Relaxed structures from a DFT study of an O vacancy near the interface of amorphous Al2O3 on amorphous In3GaZn2O8

They can include metastable forms and reference structures, such as a clean host or a free molecule. Learned potentials proposed many of the starting structures, and made any amorphous part.

A periodic cell (Al52Ga10In30O157Zn20, charge +1, net moment 1 μB), relaxed in r2SCAN:
269
Lattice="11 0 0 0 11 0 0 0 26.1985" pbc="T T T"
O 7.522 9.362 0.186
O 0.302 10.01 0.17
In 8.148 3.428 0.403
O 5.323 7.194 0.419
Zn 3.654 0.15 0.729
In 2.544 3.521 0.65
Zn 6.94 0.131 0.756
O 5.859 2.997 0.941
O 9.301 5.03 1.017
Ga 5.672 5.347 1.023
In 3.293 7.359 1.092
In 9.362 9.011 1.101
O 1.138 7.694 1.173
O 3.817 5.1 1.334
In 0.138 5.844 1.467
Zn 10.99 2.255 1.62
O 9.116 2.145 1.688
O 3.206 9.523 1.709
O 3.265 1.858 1.906
Zn 1.265 9.725 1.937
O 5.8 0.018 2.341
O 1.022 3.825 2.275
O 9.4 7.397 2.406
O 0.808 0.68 2.612
O 8.81 10.434 2.569
In 5.326 2.043 2.692
O 6.504 5.649 2.677
Zn 8.45 5.636 2.658
O 3.859 7.13 3.118
Zn 4.07 5.081 3.379
Ga 2.315 1.426 3.485
Zn 8.841 2.652 3.512
O 0.541 6.386 3.616
O 0.202 9.338 3.636
In 4.218 9.332 3.554
Ga 10.251 10.971 3.593
O 7.123 1.881 3.886
O 9.4 4.429 4.012
O 4.726 3.437 4.102
Ga 10.175 7.637 4.105
In 7.208 10.633 4.119
O 6.108 8.847 4.162
O 3.502 0.234 4.283
In 0.61 4.298 4.327
Zn 2.272 7.006 4.32
O 10.015 1.46 4.602
In 6.411 6.824 4.572
O 2.631 5.171 4.802
O 1.764 2.477 4.902
O 8.52 7.073 5.019
O 2.917 8.602 5.215
Zn 1.164 9.409 5.369
O 8.852 10.132 5.521
In 6.28 2.821 5.569
O 6.817 4.935 5.648
O 10.835 8.012 5.888
O 6.328 0.44 5.967
Zn 4.291 0.454 6.031
In 8.934 4.94 6.057
In 3.082 3.848 6.242
O 0.096 4.775 6.311
O 5.132 6.872 6.255
In 9.132 1.011 6.473
Zn 1.16 1.516 6.546
O 4.488 2.342 6.585
O 8.089 2.91 6.733
In 8.882 8.368 6.83
O 1.166 10.588 6.847
Zn 0.368 6.504 7.079
In 3.87 8.201 7.125
Zn 5.842 5.42 7.302
O 10.591 1.952 7.52
O 4.285 10.252 7.598
O 9.345 6.372 7.65
O 2.102 2.772 7.767
O 1.768 7.705 7.881
O 7.155 8.703 7.941
In 6.42 10.725 7.993
O 4.144 4.679 8.077
Ga 0.92 9.422 8.22
O 8.344 0.523 8.392
In 3.999 2.507 8.699
In 7.77 2.756 8.845
O 10.163 9.111 8.778
O 5.942 1.684 8.915
O 6.808 4.808 8.915
In 0.356 2.995 9.106
O 4.368 7.977 9.228
Zn 8.622 5.58 9.263
O 9.427 3.835 9.732
Zn 2.251 7.48 9.833
O 1.809 9.623 9.838
In 3.947 10.076 9.849
In 6.552 8.121 9.864
O 3.263 1.047 10.001
In 4.79 5.214 10.047
In 9.252 0.084 10.194
O 6.072 10.16 10.17
Ga 10.138 8.044 10.345
O 10.86 1.323 10.391
O 1.778 3.744 10.421
O 8.486 7.187 10.414
O 0.504 6.896 10.65
Zn 1.504 0.421 10.664
O 4.606 3.252 10.712
Zn 5.943 1.649 10.916
O 7.947 1.693 10.893
O 3.184 6.31 11.083
O 5.998 6.496 11.166
O 9.841 9.514 11.519
Ga 2.978 2.771 11.565
In 9.212 2.993 11.891
In 1.397 5.315 11.88
O 3.736 9.546 11.995
Zn 7.853 6.436 12.171
O 2.102 1.303 12.325
In 4.478 7.488 12.309
O 10.792 4.07 12.529
O 5.319 1.238 12.683
O 7.971 4.593 12.688
O 6.237 8.579 12.717
Zn 5.522 10.355 12.766
O 2.879 4.089 12.857
O 10.018 1.433 13.295
Ga 9.938 8.985 13.304
O 8.712 7.594 13.527
Ga 0.839 1.485 13.606
In 2.462 9.524 13.634
O 0.641 8.407 13.729
O 3.389 7.595 14.02
O 0.958 5.68 14.104
Ga 5.901 2.045 14.198
O 5.632 3.9 14.271
Al 7.428 4.248 14.318
Al 10.973 4.26 14.258
Zn 3.796 4.499 14.394
O 7.705 2.466 14.478
In 7.162 8.597 14.584
O 1.288 10.979 14.574
O 6.358 10.533 14.691
O 0.933 2.888 14.787
O 9.421 9.963 14.823
Al 0.785 7.144 14.971
In 9.179 1.133 15.209
O 9.534 4.497 15.298
O 7.292 5.729 15.4
O 3.079 9.466 15.73
O 5.271 1.64 15.942
O 4.051 5.852 15.9
O 10.239 7.322 15.874
Al 3.647 7.722 15.853
O 5.633 7.77 15.943
Al 8.971 6.078 16.019
Al 6.168 0.143 16.314
O 3.025 3.607 16.274
O 1.939 6.988 16.273
Al 9.794 9.022 16.316
Al 1.818 10.585 16.253
Al 5.758 5.953 16.409
Al 1.247 2.688 16.56
O 8.106 8.498 16.632
O 10.393 2.11 16.747
Al 2.391 5.277 16.7
O 7.87 0.467 16.788
O 2.112 1.186 16.867
Al 4.573 2.974 16.92
O 0.681 4.408 17.029
O 0.302 9.796 16.983
O 5.736 4.297 17.238
Al 9.78 3.732 17.267
O 5.512 9.945 17.449
Al 6.542 8.352 17.482
O 8.896 5.335 17.64
O 8.046 3.039 17.78
O 3.888 7.843 17.887
O 6.595 6.534 18.005
Al 7.26 4.603 18.122
Al 7.992 1.382 18.287
O 2.635 10.355 18.303
O 4.231 2.179 18.427
Al 4.106 9.477 18.405
O 2.555 5.385 18.47
Al 2.59 1.24 18.693
O 1.433 2.649 18.727
Al 0.862 9.733 18.725
Al 2.719 7.057 18.94
Al 1.048 4.456 19.021
O 6.502 0.806 19.074
O 10.213 3.606 19.119
O 1.375 8.122 19.234
O 6.851 8.706 19.221
O 9.304 0.97 19.41
O 0.037 5.889 19.395
O 10.2 9.177 19.368
Al 10.888 1.945 19.503
O 0.786 0.299 19.615
Al 7.246 6.996 19.74
Al 5.124 1.777 19.927
O 7.45 4.957 19.877
Al 9.44 5.171 19.894
Al 10.732 7.528 19.977
O 8.962 6.96 20.131
Al 6.415 10.274 20.057
O 4.616 9.486 20.26
Al 9.489 10.444 20.313
O 3.405 1.099 20.373
O 3.451 6.9 20.544
O 1.691 4.39 20.846
O 6.039 2.977 20.914
O 7.91 10.134 21.032
O 6.044 6.729 21.061
O 0.397 2.022 21.235
O 5.647 0.534 21.319
Al 6.19 4.81 21.285
Al 2.96 5.455 21.416
Al 4.75 7.931 21.474
Al 3.861 10.793 21.469
Al 0.961 0.361 21.593
O 9.801 4.72 21.576
O 2.179 10.003 21.579
O 0.426 7.363 21.706
O 10.434 10.465 21.808
O 4.452 4.676 21.905
Al 1.353 3.154 22.104
Al 6.528 1.863 22.292
Al 1.717 8.482 22.393
Al 0.119 5.672 22.546
Al 7.475 9.639 22.643
O 8.219 2.337 22.669
O 5.816 9.061 22.652
O 3.456 7.99 22.802
O 2.876 2.727 22.892
O 7.159 4.883 22.861
Al 8.854 4.133 22.99
O 2.081 5.834 22.965
O 4.001 0.128 23.247
O 0.423 3.959 23.335
O 1.213 0.797 23.405
O 8.862 8.82 23.363
Al 10.265 9.9 23.445
O 7.079 0.156 23.529
Al 4.215 3.742 23.515
O 5.649 2.634 23.683
O 9.734 5.879 23.728
O 0.728 8.965 23.862
Al 2.858 1.278 24.041
Al 3.227 6.682 24.013
Al 5.411 10.461 24.078
Al 8.522 1.464 24.224
O 4.588 5.521 24.256
Al 6.4 5.619 24.288
Al 9.01 7.314 24.357
O 9.865 0.292 24.483
O 7.235 7.162 24.616
O 9.275 3.322 24.665
Al 0.018 3.725 25.021
Al 0.619 0.525 25.238
O 3.784 2.839 25.204
O 2.493 7.559 25.309
O 2.386 0.455 25.541
Al 5.576 2.205 25.501
O 5.198 0.407 25.647
O 7.423 1.658 25.621
Al 0.831 8.339 25.631
O 10.072 7.786 25.668
Al 6.368 8.254 25.736
O 6.745 4.829 25.787
O 0.487 2.218 25.876
O 1.045 4.831 25.956

A periodic cell (Al52Ga10In30O157Zn20, charge +2), relaxed in r2SCAN:
269
Lattice="11 0 0 0 11 0 0 0 26.1985" pbc="T T T"
O 0.338 10.035 0.1
O 7.534 9.43 0.194
O 5.453 7.22 0.252
In 8.24 3.491 0.466
In 2.579 3.736 0.652
Zn 7.004 0.225 0.819
Zn 3.631 0.37 0.756
O 9.277 5.155 0.988
Ga 5.743 5.307 0.999
In 3.478 7.467 1.029
O 1.331 7.765 1.125
In 9.384 9.06 1.069
O 5.989 3.165 1.158
O 3.891 5.246 1.373
In 0.133 6.021 1.426
Zn 0.068 2.432 1.629
O 9.21 2.204 1.741
O 3.298 9.669 1.651
O 3.321 2.032 1.912
Zn 1.349 9.719 1.905
O 1.068 3.994 2.243
O 5.878 0.107 2.401
O 9.49 7.467 2.396
O 0.888 0.774 2.523
O 8.863 10.499 2.53
O 6.553 5.758 2.643
Zn 8.494 5.718 2.695
In 5.351 2.111 2.814
O 3.965 7.285 3.088
Zn 4.169 5.212 3.389
Ga 10.34 0.081 3.475
Ga 2.363 1.516 3.454
In 4.318 9.463 3.507
Zn 8.906 2.718 3.567
O 0.617 6.516 3.593
O 0.269 9.436 3.599
O 7.187 1.956 3.944
O 9.475 4.508 3.998
Ga 10.234 7.735 4.115
O 3.619 0.384 4.243
O 4.768 3.563 4.197
O 6.179 8.932 4.182
In 7.294 10.698 4.158
In 0.693 4.446 4.308
Zn 2.365 7.133 4.265
O 10.065 1.468 4.602
In 6.472 6.912 4.575
O 1.805 2.58 4.847
O 2.703 5.298 4.797
O 8.586 7.136 5.005
O 3.003 8.729 5.184
Zn 1.225 9.485 5.344
In 6.365 2.883 5.639
O 8.871 10.148 5.574
O 6.898 5.005 5.654
O 10.894 8.1 5.885
Zn 4.369 0.493 6.034
O 6.412 0.497 6.01
In 9.005 5.003 6.055
In 3.205 3.888 6.155
O 0.153 4.849 6.297
O 5.205 6.946 6.265
In 9.171 1.021 6.487
Zn 1.226 1.579 6.475
O 4.562 2.369 6.599
O 8.178 2.962 6.765
O 1.249 10.656 6.827
In 8.925 8.416 6.867
Zn 0.446 6.577 7.051
In 3.935 8.283 7.109
Zn 5.912 5.486 7.301
O 10.66 1.961 7.469
O 9.412 6.432 7.648
O 4.342 10.323 7.617
O 2.168 2.842 7.695
O 1.844 7.775 7.843
O 7.208 8.754 8.017
In 6.479 10.778 8.036
O 4.228 4.713 8.062
Ga 0.97 9.48 8.185
O 8.411 0.571 8.444
In 4.032 2.553 8.69
O 10.224 9.144 8.765
O 5.985 1.739 8.937
In 7.833 2.791 8.875
O 6.886 4.839 8.912
In 0.407 3.006 9.024
Zn 8.686 5.631 9.248
O 4.398 8.058 9.246
O 9.526 3.896 9.739
Zn 2.36 7.538 9.786
O 1.845 9.684 9.812
In 6.594 8.188 9.944
In 3.976 10.143 9.866
O 3.27 1.12 10.031
In 4.897 5.21 10.029
O 6.093 10.232 10.223
In 9.267 0.132 10.285
Ga 10.204 8.071 10.317
O 10.872 1.396 10.406
O 1.813 3.671 10.377
O 8.552 7.214 10.432
O 0.599 6.937 10.586
Zn 1.495 0.439 10.652
O 4.64 3.28 10.734
O 8.002 1.779 10.917
Zn 6.007 1.718 10.95
O 3.249 6.294 11.032
O 6.051 6.502 11.171
Ga 3.019 2.702 11.556
O 9.933 9.504 11.556
In 1.463 5.279 11.679
In 9.361 3.084 11.859
O 3.697 9.511 12.005
Zn 7.901 6.36 12.139
O 2.097 1.261 12.338
In 4.492 7.472 12.3
O 10.828 4.384 12.627
O 7.973 4.52 12.643
O 5.27 1.26 12.671
O 6.228 8.604 12.654
O 2.796 4.058 12.834
Zn 5.478 10.373 12.752
O 9.982 1.46 13.235
Ga 9.943 8.863 13.317
O 8.678 7.521 13.529
Ga 0.797 1.379 13.58
In 2.395 9.389 13.615
O 0.604 8.166 13.82
O 3.363 7.506 14.011
Ga 5.84 2.054 14.204
O 5.637 3.906 14.22
Al 7.483 4.197 14.303
Zn 3.807 4.503 14.301
Al 0.022 4.232 14.358
O 7.646 2.408 14.521
In 7.114 8.543 14.542
O 1.185 10.838 14.522
O 6.318 10.483 14.65
O 0.828 2.741 14.791
O 1.2 5.434 14.849
O 9.385 9.892 14.79
In 9.101 1.054 15.164
O 9.446 4.456 15.18
Al 0.759 7.082 15.222
O 7.241 5.654 15.408
O 3.022 9.398 15.716
Al 3.653 7.666 15.845
O 5.194 1.583 15.929
O 3.955 5.768 15.855
O 5.572 7.683 15.884
Al 8.908 5.95 16.045
O 10.156 7.237 15.987
Al 1.719 10.483 16.215
Al 6.109 0.086 16.269
O 2.906 3.459 16.257
Al 9.68 8.971 16.317
Al 5.681 5.844 16.372
Al 2.216 5.136 16.485
O 1.938 7.066 16.544
Al 1.139 2.542 16.556
O 8.002 8.464 16.592
O 10.274 1.938 16.748
O 7.8 0.357 16.791
O 1.997 1.055 16.893
Al 4.437 2.865 16.945
O 0.2 9.729 16.959
O 0.478 4.185 17.082
O 5.624 4.193 17.229
Al 9.682 3.529 17.353
Al 6.451 8.284 17.441
O 5.444 9.884 17.387
O 8.798 5.143 17.636
O 7.934 2.866 17.834
O 3.927 7.769 17.88
O 6.526 6.457 17.952
Al 7.15 4.436 18.11
Al 7.916 1.204 18.329
O 2.426 5.22 18.297
Al 4.046 9.423 18.329
O 2.548 10.235 18.332
O 4.144 2.015 18.454
Al 2.475 6.957 18.532
Al 2.481 1.105 18.732
Al 0.726 9.653 18.702
O 1.341 2.518 18.811
Al 0.979 4.33 18.956
O 1.2 8.015 19.09
O 6.438 0.637 19.161
O 10.077 3.43 19.185
O 6.821 8.638 19.187
O 10.943 5.745 19.325
O 10.059 9.102 19.367
O 9.18 0.793 19.53
O 0.729 0.204 19.617
Al 10.784 1.817 19.6
Al 7.165 6.891 19.648
Al 9.347 5.043 19.846
O 7.327 4.838 19.852
Al 10.611 7.411 19.855
Al 5.031 1.607 19.966
O 8.865 6.827 20.023
Al 6.362 10.122 20.145
O 4.584 9.355 20.233
O 3.184 6.762 20.273
O 3.329 0.926 20.438
Al 9.285 10.234 20.427
O 5.927 2.851 20.916
O 1.596 4.334 20.86
O 5.895 6.641 20.917
Al 4.481 7.676 20.988
Al 6.068 4.703 21.24
O 0.379 1.89 21.325
Al 2.845 5.429 21.337
O 7.736 9.828 21.286
O 5.58 0.35 21.409
Al 0.897 0.176 21.502
O 9.744 4.67 21.546
Al 3.782 10.575 21.509
O 0.24 7.296 21.566
O 2.094 9.803 21.55
O 10.334 10.382 21.814
O 4.295 4.584 21.868
Al 1.32 3.098 22.104
Al 6.524 1.828 22.301
Al 1.646 8.198 22.311
Al 0.03 5.668 22.425
O 8.192 2.433 22.64
O 3.738 8.055 22.552
O 7.086 4.901 22.766
O 2.075 6.246 22.818
Al 8.767 4.181 22.944
O 2.771 2.597 23.035
Al 7.526 9.71 23.056
O 0.558 4.09 23.309
O 3.946 10.978 23.296
O 1.071 0.441 23.418
O 7.1 0.395 23.507
Al 10.448 10.025 23.524
Al 4.16 3.708 23.556
O 8.981 8.939 23.64
O 5.568 2.561 23.662
O 9.758 5.882 23.682
O 0.727 8.768 23.806
Al 2.678 1.028 23.91
Al 3.423 6.883 23.88
O 4.644 5.639 24.099
O 6.072 9.221 24.084
Al 8.552 1.637 24.237
Al 6.418 5.635 24.233
Al 5.453 10.911 24.217
Al 9.181 7.319 24.421
O 9.835 0.416 24.542
O 9.294 3.422 24.603
O 7.44 7.024 24.673
Al 0.025 3.89 24.976
O 2.699 7.724 25.216
O 3.962 3.279 25.341
Al 0.534 0.645 25.369
O 2.34 0.688 25.568
Al 5.663 2.566 25.602
O 6.605 4.591 25.615
Al 0.962 8.336 25.585
Al 6.535 8.266 25.57
O 7.454 1.801 25.659
O 5.205 0.688 25.767
O 10.219 7.691 25.787
O 0.426 2.369 25.852
O 1.037 4.988 25.929

A periodic cell (Al52Ga10In30O157Zn20), relaxed in r2SCAN:
269
Lattice="11 0 0 0 11 0 0 0 26.1985" pbc="T T T"
O 0.333 10.044 0.139
O 7.496 9.4 0.23
In 8.173 3.464 0.44
O 5.376 7.233 0.389
In 2.567 3.676 0.681
Zn 6.883 0.159 0.78
Zn 3.587 0.294 0.779
O 9.279 5.091 1.037
Ga 5.713 5.409 1.005
O 5.967 3.114 1.075
In 3.368 7.447 1.068
In 9.318 9.033 1.101
O 1.192 7.744 1.169
O 3.855 5.206 1.397
In 0.117 5.939 1.467
Zn 0.026 2.347 1.619
O 9.159 2.192 1.73
O 3.221 9.621 1.704
O 3.289 1.976 1.944
Zn 1.273 9.729 1.923
O 1.037 3.914 2.283
O 5.812 0.071 2.428
O 9.438 7.434 2.426
O 0.843 0.741 2.58
O 8.834 10.463 2.592
O 6.511 5.719 2.698
Zn 8.453 5.684 2.693
In 5.35 2.108 2.756
O 3.895 7.245 3.119
Zn 4.133 5.168 3.396
Ga 10.299 0.043 3.539
Ga 2.326 1.488 3.489
Zn 8.874 2.702 3.545
In 4.263 9.418 3.539
O 0.571 6.463 3.631
O 0.233 9.4 3.645
O 7.159 1.935 3.932
O 9.432 4.483 4.028
Ga 10.2 7.704 4.127
In 7.244 10.675 4.148
O 4.742 3.51 4.173
O 6.13 8.901 4.21
O 3.496 0.293 4.299
In 0.646 4.386 4.332
Zn 2.312 7.084 4.301
O 10.05 1.48 4.614
In 6.435 6.881 4.59
O 2.669 5.249 4.809
O 1.776 2.545 4.897
O 8.546 7.12 5.035
O 2.954 8.667 5.23
Zn 1.199 9.464 5.37
In 6.312 2.857 5.615
O 8.844 10.151 5.573
O 6.853 4.978 5.67
O 10.859 8.074 5.91
Zn 4.303 0.479 6.042
O 6.335 0.472 5.982
In 8.962 4.981 6.071
In 3.142 3.878 6.204
O 0.118 4.819 6.321
O 5.163 6.912 6.28
In 9.164 1.03 6.479
Zn 1.186 1.562 6.533
O 4.512 2.361 6.603
O 8.131 2.938 6.745
In 8.893 8.401 6.857
O 1.199 10.632 6.86
Zn 0.396 6.548 7.077
In 3.893 8.241 7.132
Zn 5.871 5.457 7.318
O 10.623 1.955 7.532
O 4.295 10.288 7.617
O 2.125 2.825 7.741
O 9.371 6.411 7.666
O 1.793 7.741 7.884
O 7.171 8.727 7.991
In 6.43 10.746 7.998
O 4.177 4.705 8.079
Ga 0.941 9.454 8.217
O 8.358 0.538 8.384
In 4.002 2.538 8.702
O 10.183 9.146 8.791
O 5.951 1.704 8.908
In 7.786 2.763 8.85
O 6.836 4.814 8.919
In 0.387 3.016 9.101
O 4.374 8.022 9.25
Zn 8.644 5.591 9.264
O 9.451 3.842 9.708
Zn 2.29 7.495 9.827
O 1.814 9.65 9.845
In 6.567 8.163 9.92
In 3.951 10.108 9.866
O 3.257 1.079 10.011
In 4.832 5.202 10.056
In 9.278 0.07 10.17
O 6.073 10.208 10.19
Ga 10.166 8.045 10.342
O 10.856 1.348 10.397
O 1.837 3.734 10.398
O 8.511 7.197 10.416
O 0.538 6.9 10.63
Zn 1.494 0.433 10.673
O 4.639 3.246 10.719
Zn 5.965 1.626 10.914
O 7.962 1.667 10.874
O 3.213 6.303 11.069
O 6.021 6.496 11.164
O 9.861 9.513 11.516
Ga 3.009 2.742 11.566
In 9.246 2.951 11.852
In 1.438 5.303 11.854
O 3.732 9.541 12.005
Zn 7.879 6.386 12.148
O 2.105 1.288 12.332
In 4.489 7.486 12.303
O 10.841 4.027 12.443
O 7.96 4.531 12.599
O 5.307 1.241 12.679
O 6.247 8.585 12.678
Zn 5.519 10.358 12.783
O 2.903 4.07 12.853
O 10.015 1.407 13.294
Ga 9.924 8.966 13.296
O 8.703 7.569 13.502
Ga 0.833 1.451 13.608
In 2.453 9.493 13.64
O 0.628 8.385 13.724
O 3.394 7.554 14.008
O 0.935 5.663 14.051
Ga 5.892 2.063 14.19
O 5.676 3.911 14.241
Al 10.959 4.235 14.171
Al 7.522 4.227 14.281
Zn 3.841 4.5 14.37
O 7.7 2.427 14.464
In 7.137 8.536 14.577
O 1.29 10.956 14.583
O 6.354 10.484 14.669
O 0.921 2.884 14.752
O 9.404 9.931 14.812
O 9.441 4.506 15.048
Al 0.76 7.108 14.951
In 9.144 1.089 15.205
O 7.273 5.727 15.345
O 3.058 9.417 15.718
Al 3.639 7.672 15.849
O 5.247 1.6 15.918
O 4.042 5.8 15.899
Al 8.964 6.001 15.943
O 10.211 7.277 15.853
O 5.618 7.717 15.933
O 1.918 6.927 16.243
Al 6.147 0.094 16.289
O 3.002 3.558 16.28
Al 9.764 8.98 16.304
Al 1.812 10.549 16.274
Al 5.763 5.896 16.385
Al 1.216 2.663 16.517
O 8.08 8.487 16.628
O 10.372 2.083 16.701
Al 2.368 5.221 16.685
O 7.834 0.425 16.79
O 2.066 1.169 16.869
Al 4.544 2.908 16.932
O 0.628 4.353 17.023
O 0.266 9.757 16.961
O 5.73 4.227 17.214
Al 9.752 3.615 17.375
O 5.487 9.882 17.391
O 8.873 5.208 17.528
Al 6.529 8.313 17.49
O 8.022 2.928 17.838
O 3.85 7.799 17.852
O 6.607 6.463 17.972
Al 7.253 4.513 18.107
O 2.581 10.305 18.226
Al 7.922 1.264 18.343
Al 4.076 9.452 18.349
O 4.218 2.085 18.434
O 2.513 5.336 18.451
Al 2.548 1.191 18.705
Al 0.818 9.682 18.698
O 1.41 2.615 18.765
Al 2.675 7.015 18.898
Al 1.03 4.412 19.039
O 6.467 0.644 19.145
O 10.189 3.545 19.172
O 1.32 8.064 19.18
O 6.812 8.615 19.248
O 10.16 9.133 19.35
O 9.321 0.922 19.387
O 10.988 5.822 19.398
Al 10.882 1.895 19.542
O 0.791 0.255 19.597
Al 7.21 6.896 19.718
Al 5.106 1.651 19.945
O 7.483 4.847 19.857
Al 9.408 5.103 19.962
Al 10.688 7.477 19.955
O 8.924 6.893 20.131
O 4.49 9.447 20.148
Al 6.358 10.077 20.269
Al 9.47 10.407 20.31
O 3.344 1.025 20.4
O 3.376 6.843 20.505
O 6.001 2.886 20.924
O 1.673 4.354 20.881
O 5.923 6.508 20.904
O 7.947 10.228 21.09
O 0.416 1.968 21.269
Al 6.126 4.699 21.268
Al 4.742 7.835 21.311
O 5.557 0.47 21.362
Al 2.931 5.433 21.442
Al 0.97 0.285 21.54
Al 3.846 10.68 21.476
O 9.787 4.671 21.631
O 2.158 9.929 21.564
O 0.39 7.322 21.665
O 10.454 10.407 21.77
O 4.375 4.574 21.93
O 6.013 8.914 22.003
Al 1.354 3.121 22.14
Al 6.459 1.773 22.35
Al 1.71 8.397 22.366
Al 0.099 5.672 22.573
O 8.155 2.32 22.696
O 3.519 8.009 22.716
Al 7.439 9.631 22.672
O 7.123 4.879 22.832
O 2.832 2.648 23.034
Al 8.777 4.104 22.994
O 2.072 5.929 22.973
O 4.001 10.977 23.3
O 1.149 0.632 23.393
O 0.473 3.984 23.36
O 8.866 8.876 23.411
Al 10.297 9.934 23.434
O 6.97 0.156 23.55
Al 4.186 3.748 23.59
O 5.595 2.611 23.708
O 9.743 5.919 23.749
O 0.71 8.893 23.836
Al 2.781 1.083 23.931
Al 3.285 6.773 23.983
O 4.624 5.631 24.184
Al 8.493 1.485 24.253
Al 6.408 5.677 24.257
Al 9.021 7.357 24.381
Al 5.371 10.531 24.389
O 9.836 0.319 24.483
O 7.249 7.199 24.608
O 9.256 3.365 24.651
Al 10.994 3.784 25.026
Al 0.568 0.579 25.269
O 2.532 7.622 25.292
O 3.925 3.22 25.355
O 2.36 0.627 25.555
Al 5.592 2.417 25.581
Al 0.849 8.357 25.616
Al 6.288 8.397 25.614
O 7.419 1.713 25.656
O 6.704 4.787 25.721
O 10.087 7.793 25.716
O 5.135 0.653 25.795
O 0.401 2.265 25.87
O 1.004 4.893 25.974
